Relaxed structures from a DFT study of HCl adsorbed on β-Si3N4(0001) with 6.0 OH and 6.0 NH per nm²

They can include metastable forms and reference structures, such as a clean host or a free molecule. Learned potentials proposed many of the starting structures, and made any amorphous part.

A slab (ClH37N60O9Si45), relaxed in r2SCAN+rVV10 with the first 60 atoms held:
152
Lattice="13.1581 0 0 -6.5791 11.3953 0 0 0 25" pbc="T T F"
H 10.907 0.976 5
H 6.859 1.361 5
H 1.971 1.461 5
H 4.328 4.775 5
H 0.28 5.159 5
H 8.55 5.26 5
H -2.251 8.573 5
H 6.859 8.957 5
H 1.971 9.058 5
H 4.546 1.866 5.36
H -0.657 2.727 5.36
H 9.268 3.005 5.359
H -2.033 5.664 5.36
H 5.922 6.525 5.36
H 2.689 6.803 5.359
H 4.546 9.463 5.36
H -0.657 10.323 5.36
H -3.89 10.602 5.359
N 8.772 0 6.197
Si 10.487 0.212 6.197
Si 7.731 1.379 6.197
Si 1.52 2.207 6.197
N -0.203 2.392 6.197
N 4.609 2.426 6.197
N 8.752 2.779 6.197
N 2.193 3.798 6.197
Si 3.908 4.011 6.197
Si 1.152 5.177 6.197
Si 8.099 6.006 6.197
N -1.97 6.225 6.197
N 6.376 6.191 6.197
N 2.173 6.577 6.197
N -4.386 7.597 6.197
Si -2.672 7.809 6.197
Si 7.731 8.975 6.197
Si 1.52 9.804 6.197
N -0.203 9.989 6.197
N 4.609 10.023 6.197
N -4.406 10.375 6.197
N 4.386 0 7.649
N 10.985 1.02 7.649
N 1.97 1.372 7.649
N 6.782 1.406 7.649
Si 5.059 1.591 7.649
Si -1.152 2.42 7.649
Si 9.251 3.586 7.649
N -2.193 3.799 7.649
N 4.406 4.818 7.649
N 0.203 5.205 7.649
N 8.549 5.171 7.649
Si -1.52 5.389 7.649
Si 5.427 6.218 7.649
Si 2.672 7.384 7.649
N 4.386 7.597 7.649
N -2.173 8.617 7.649
N 1.97 8.969 7.649
N 6.782 9.003 7.649
Si 5.059 9.188 7.649
Si -1.152 10.017 7.649
Si -3.908 11.183 7.649
N 8.771 -0.001 9.118
Si 10.492 0.197 9.098
Si 7.739 1.39 9.098
Si 1.506 2.212 9.098
N -0.22 2.395 9.101
N 4.613 2.409 9.1
N 8.764 2.791 9.1
N 2.193 3.801 9.114
Si 3.913 3.998 9.098
Si 1.161 5.19 9.097
Si 8.084 6.007 9.099
N -1.967 6.206 9.098
N 6.359 6.196 9.1
N 2.186 6.591 9.1
N -4.384 7.597 9.122
Si -2.665 7.795 9.097
Si 7.739 8.987 9.098
Si 1.504 9.806 9.098
N -0.223 9.996 9.102
N 4.614 10.004 9.101
N -4.395 10.389 9.1
N 10.993 0.992 10.549
N 6.797 1.425 10.549
N 4.417 4.795 10.546
N 0.218 5.226 10.545
N 6.799 9.011 10.547
N 1.949 1.384 10.551
Si 5.076 1.591 10.566
Si -1.163 2.398 10.566
Si 9.244 3.603 10.565
N 8.524 5.174 10.551
Si -1.502 5.378 10.558
Si 5.415 6.204 10.564
Si 2.663 7.403 10.565
N -2.159 8.59 10.552
N 1.937 8.972 10.551
Si 5.08 9.183 10.565
Si -1.169 10.008 10.564
Si -3.921 11.205 10.564
N 4.382 0.003 10.664
N 10.966 3.792 10.662
N 4.384 7.596 10.665
N -4.426 10.334 11.95
Si 10.465 0.219 12.015
Si 7.728 1.359 12.016
Si 1.539 2.219 12.019
N -0.167 2.405 11.976
N 4.571 2.451 11.97
N 8.754 2.733 11.97
Si 3.888 4.024 12.013
Si 1.149 5.159 12.012
Si 8.116 6.013 12.02
N -2.02 6.232 11.96
N 6.414 6.216 11.969
N 2.171 6.537 11.971
Si -2.691 7.807 12.005
Si 7.728 8.956 12.018
Si 1.533 9.812 12.019
N -0.177 10.014 11.981
N 4.567 10.042 11.968
N 2.191 3.804 12.12
N 2.187 11.393 12.138
N -4.383 7.597 12.157
H 4.118 1.834 12.644
H 9.521 2.642 12.636
H -0.471 3.118 12.639
H -2.477 5.611 12.627
H 2.939 6.442 12.636
H 6.106 6.923 12.637
H 4.119 9.42 12.64
H -0.464 10.753 12.625
H -3.758 10.395 12.712
H -1.26 9.007 13.152
O 10.913 1.09 13.32
O 6.752 1.307 13.321
H 11.831 1.396 13.257
H 6.03 1.953 13.275
H 8.445 4.239 13.265
O 4.331 4.897 13.319
O 0.17 5.108 13.317
H 5.253 5.193 13.27
O 8.643 5.187 13.324
H -0.55 5.754 13.264
H 1.866 8.037 13.259
O -2.15 8.633 13.319
O 6.751 8.896 13.323
O 2.056 8.987 13.324
H 6.044 9.557 13.289
O 2.102 1.475 13.353
H 1.851 0.567 13.552
H -2.946 9.483 14.604
Cl -3.544 10.39 15.343

A slab (ClH37N60O9Si45), relaxed in r2SCAN+rVV10 with the first 60 atoms held:
152
Lattice="13.1581 0 0 -6.5791 11.3953 0 0 0 25" pbc="T T F"
H 10.907 0.976 5
H 6.859 1.361 5
H 1.971 1.461 5
H 4.328 4.775 5
H 0.28 5.159 5
H 8.55 5.26 5
H -2.251 8.573 5
H 6.859 8.957 5
H 1.971 9.058 5
H 4.546 1.866 5.36
H -0.657 2.727 5.36
H 9.268 3.005 5.359
H -2.033 5.664 5.36
H 5.922 6.525 5.36
H 2.689 6.803 5.359
H 4.546 9.463 5.36
H -0.657 10.323 5.36
H -3.89 10.602 5.359
N 8.772 0 6.197
Si 10.487 0.212 6.197
Si 7.731 1.379 6.197
Si 1.52 2.207 6.197
N -0.203 2.392 6.197
N 4.609 2.426 6.197
N 8.752 2.779 6.197
N 2.193 3.798 6.197
Si 3.908 4.011 6.197
Si 1.152 5.177 6.197
Si 8.099 6.006 6.197
N -1.97 6.225 6.197
N 6.376 6.191 6.197
N 2.173 6.577 6.197
N -4.386 7.597 6.197
Si -2.672 7.809 6.197
Si 7.731 8.975 6.197
Si 1.52 9.804 6.197
N -0.203 9.989 6.197
N 4.609 10.023 6.197
N -4.406 10.375 6.197
N 4.386 0 7.649
N 10.985 1.02 7.649
N 1.97 1.372 7.649
N 6.782 1.406 7.649
Si 5.059 1.591 7.649
Si -1.152 2.42 7.649
Si 9.251 3.586 7.649
N -2.193 3.799 7.649
N 4.406 4.818 7.649
N 0.203 5.205 7.649
N 8.549 5.171 7.649
Si -1.52 5.389 7.649
Si 5.427 6.218 7.649
Si 2.672 7.384 7.649
N 4.386 7.597 7.649
N -2.173 8.617 7.649
N 1.97 8.969 7.649
N 6.782 9.003 7.649
Si 5.059 9.188 7.649
Si -1.152 10.017 7.649
Si -3.908 11.183 7.649
N 8.772 0.003 9.11
Si 10.492 0.198 9.096
Si 7.739 1.39 9.096
Si 1.506 2.208 9.099
N -0.219 2.397 9.099
N 4.61 2.406 9.1
N 8.763 2.792 9.099
N 2.193 3.799 9.122
Si 3.915 3.997 9.101
Si 1.162 5.189 9.094
Si 8.081 6.009 9.098
N -1.97 6.206 9.098
N 6.356 6.195 9.102
N 2.182 6.592 9.101
N -4.386 7.598 9.119
Si -2.666 7.797 9.099
Si 7.74 8.988 9.098
Si 1.508 9.809 9.099
N -0.22 9.991 9.104
N 4.615 10.007 9.1
N -4.389 10.387 9.101
N 10.996 0.996 10.544
N 6.795 1.429 10.545
N 0.211 5.211 10.54
N 8.523 5.176 10.548
N 1.957 8.985 10.55
N 6.801 9.024 10.549
N 1.946 1.373 10.55
Si 5.076 1.587 10.566
Si -1.165 2.402 10.56
Si 9.238 3.603 10.563
N 4.414 4.793 10.552
Si -1.508 5.377 10.553
Si 5.408 6.205 10.567
Si 2.661 7.408 10.567
N -2.156 8.583 10.555
Si 5.079 9.186 10.565
Si -1.155 9.994 10.575
Si -3.908 11.198 10.566
N 10.96 3.793 10.661
N 4.384 7.6 10.663
N -2.186 11.389 10.672
N 2.153 6.527 11.94
Si 10.468 0.225 12.009
Si 7.729 1.359 12.009
Si 1.537 2.211 12.018
N -0.166 2.413 11.965
N 4.561 2.449 11.966
N 8.748 2.74 11.971
Si 3.887 4.029 12.025
Si 1.159 5.154 11.99
Si 8.109 6.014 12.014
N -2.01 6.224 11.98
N 6.409 6.215 11.97
Si -2.686 7.812 12.02
Si 7.733 8.951 12.014
Si 1.552 9.812 12.023
N -0.156 9.99 11.988
N 4.577 10.049 11.97
N -4.398 10.325 11.97
N 8.773 0.009 12.107
N -4.383 7.59 12.136
N 2.186 3.795 12.157
H 4.112 1.828 12.639
H 9.519 2.642 12.633
H -0.487 3.102 12.643
H -2.54 5.608 12.601
H 6.097 6.914 12.644
H 4.126 9.43 12.644
H -3.632 10.237 12.637
H 2.785 6.627 12.729
H -0.465 10.701 12.652
H -0.658 5.722 13.05
H 1.865 0.434 13.258
O 10.909 1.096 13.318
O 6.752 1.304 13.315
O 2.054 1.383 13.325
H 11.836 1.375 13.28
H 6.033 1.952 13.266
H 8.451 4.239 13.25
O 4.341 4.873 13.341
O 0.127 5.167 13.285
H 5.259 5.176 13.293
O 8.647 5.187 13.315
O -2.241 8.672 13.331
O 6.759 8.907 13.322
H -1.316 8.956 13.299
O 2.166 9.061 13.327
H 6.037 9.553 13.264
H 1.695 8.373 13.822
H 0.636 6.087 14.588
Cl 0.969 7.042 15.446
